Relaxed surfaces of OsO2 (Pa-3)

Miller indices refer to the conventional cell with roughly a = 4.9 Å. A slab's termination, or an adsorbate's site, needn't be the most stable one. Unless it was free, the lattice is the bulk crystal's, which may come from another functional.

A (111) slab (24 O and 12 Os atoms), relaxed in RPBE:
36
Lattice="6.9935 0 0 3.4968 6.0566 0 0 0 22.0792" pbc="T T F"
O 4.476 0.535 7.289
O 1.723 1.913 7.289
O 4.292 3.608 7.289
O 0 0 8.044
Os 3.497 2.019 8.085
O 6.994 4.038 8.139
Os 7.064 2.004 8.23
Os 5.197 4.994 8.23
Os 8.72 5.116 8.23
O 2.774 0.389 9.19
O 5.27 2.207 9.19
O 2.447 3.46 9.19
O 7.687 1.635 10.053
O 4.566 4.639 10.053
O 8.728 5.84 10.053
O 6.994 4.038 10.902
Os 0 0 11.04
Os 3.497 0 11.04
Os 1.748 3.028 11.04
Os 5.245 3.028 11.04
O 3.497 2.019 11.177
O 1.762 0.217 12.026
O 5.924 1.418 12.026
O 2.804 4.422 12.026
O 8.043 2.597 12.889
O 5.22 3.849 12.889
O 7.717 5.668 12.889
Os 1.77 0.941 13.849
Os 5.294 1.063 13.849
Os 3.426 4.053 13.849
O 3.497 2.019 13.94
O 0 0 14.035
Os 6.994 4.038 13.994
O 6.198 2.448 14.791
O 8.768 4.144 14.791
O 6.015 5.521 14.791

A (111) slab with H added as an adsorbate (1 H, 24 O and 12 Os atoms), relaxed in RPBE with the first 20 atoms held:
37
Lattice="6.9935 0 0 3.4968 6.0566 0 0 0 22.0792" pbc="T T F"
O 4.476 0.535 6.039
O 1.723 1.913 6.039
O 4.292 3.608 6.039
O 0 0 6.794
Os 3.497 2.019 6.835
O 6.994 4.038 6.889
Os 7.064 2.004 6.98
Os 5.197 4.994 6.98
Os 8.72 5.116 6.98
O 2.774 0.389 7.94
O 5.27 2.207 7.94
O 2.447 3.46 7.94
O 7.687 1.635 8.803
O 4.566 4.639 8.803
O 8.728 5.84 8.803
O 6.994 4.038 9.652
Os 0 0 9.79
Os 3.497 0 9.79
Os 1.748 3.028 9.79
Os 5.245 3.028 9.79
O 3.495 2.019 9.931
O 5.936 1.419 10.708
O 1.758 0.21 10.775
O 2.794 4.425 10.774
O 8.033 2.584 11.629
O 5.194 3.844 11.632
O 7.705 5.668 11.682
Os 1.732 0.921 12.598
Os 3.4 4.026 12.598
O 3.447 2.005 12.695
Os 5.228 1.018 12.774
Os 6.979 4.029 12.751
O 10.448 6.037 12.812
O 6.187 2.46 13.499
O 5.95 5.485 13.537
O 8.755 4.076 13.553
H 4.789 0.487 14.231

A (111) slab with H added as an adsorbate (1 H, 24 O and 12 Os atoms), relaxed in RPBE with the first 20 atoms held:
37
Lattice="6.9935 0 0 3.4968 6.0566 0 0 0 22.0792" pbc="T T F"
O 4.476 0.535 6.039
O 1.723 1.913 6.039
O 4.292 3.608 6.039
O 0 0 6.794
Os 3.497 2.019 6.835
O 6.994 4.038 6.889
Os 7.064 2.004 6.98
Os 5.197 4.994 6.98
Os 8.72 5.116 6.98
O 2.774 0.389 7.94
O 5.27 2.207 7.94
O 2.447 3.46 7.94
O 7.687 1.635 8.803
O 4.566 4.639 8.803
O 8.728 5.84 8.803
O 6.994 4.038 9.652
Os 0 0 9.79
Os 3.497 0 9.79
Os 1.748 3.028 9.79
Os 5.245 3.028 9.79
O 3.497 2.022 9.927
O 1.756 0.219 10.775
O 5.944 1.427 10.778
O 2.813 4.421 10.778
O 7.738 5.639 11.62
O 8.037 2.618 11.652
O 5.248 3.832 11.669
Os 1.776 0.956 12.602
Os 5.255 0.976 12.569
Os 3.444 4.042 12.603
O 3.516 1.993 12.669
Os 7.04 4.108 12.713
O 3.495 6.054 12.797
O 6.057 5.558 13.549
O 8.805 4.138 13.576
O 6.129 2.504 13.734
H 6.629 2.181 14.505

A (111) slab with S added as an adsorbate (24 O, 12 Os and 1 S atoms), relaxed in RPBE with the first 20 atoms held:
37
Lattice="6.9935 0 0 3.4968 6.0566 0 0 0 22.0792" pbc="T T F"
O 4.476 0.535 6.039
O 1.723 1.913 6.039
O 4.292 3.608 6.039
O 0 0 6.794
Os 3.497 2.019 6.835
O 6.994 4.038 6.889
Os 7.064 2.004 6.98
Os 5.197 4.994 6.98
Os 8.72 5.116 6.98
O 2.774 0.389 7.94
O 5.27 2.207 7.94
O 2.447 3.46 7.94
O 7.687 1.635 8.803
O 4.566 4.639 8.803
O 8.728 5.84 8.803
O 6.994 4.038 9.652
Os 0 0 9.79
Os 3.497 0 9.79
Os 1.748 3.028 9.79
Os 5.245 3.028 9.79
O 3.498 2.021 9.925
O 1.759 0.228 10.763
O 5.934 1.421 10.768
O 2.792 4.426 10.763
O 5.203 3.866 11.606
O 7.719 5.689 11.619
O 8.04 2.602 11.695
Os 5.283 1.092 12.586
Os 3.417 4.087 12.583
O 3.507 2.058 12.664
Os 6.984 4.066 12.696
O 6.987 0.025 12.792
Os 1.754 1.029 12.887
O 6.105 2.517 13.527
O 8.75 4.249 13.513
O 6.033 5.452 13.537
S 1.398 1.766 14.872

A (111) slab with S added as an adsorbate (24 O, 12 Os and 1 S atoms), relaxed in RPBE with the first 20 atoms held:
37
Lattice="6.9935 0 0 3.4968 6.0566 0 0 0 22.0792" pbc="T T F"
O 4.476 0.535 6.039
O 1.723 1.913 6.039
O 4.292 3.608 6.039
O 0 0 6.794
Os 3.497 2.019 6.835
O 6.994 4.038 6.889
Os 7.064 2.004 6.98
Os 5.197 4.994 6.98
Os 8.72 5.116 6.98
O 2.774 0.389 7.94
O 5.27 2.207 7.94
O 2.447 3.46 7.94
O 7.687 1.635 8.803
O 4.566 4.639 8.803
O 8.728 5.84 8.803
O 6.994 4.038 9.652
Os 0 0 9.79
Os 3.497 0 9.79
Os 1.748 3.028 9.79
Os 5.245 3.028 9.79
O 3.494 2.017 9.931
O 1.767 0.215 10.765
O 5.924 1.432 10.768
O 2.786 4.433 10.779
O 5.206 3.825 11.624
O 8.066 2.612 11.662
O 7.689 5.634 11.669
Os 1.784 0.938 12.591
Os 3.474 4.046 12.579
O 3.496 2.021 12.734
Os 6.885 3.987 12.698
O 3.533 6.034 12.7
Os 5.279 0.957 12.776
O 5.914 5.465 13.514
O 6.249 2.446 13.589
O 8.693 4.235 13.748
S 8.526 5.823 14.613
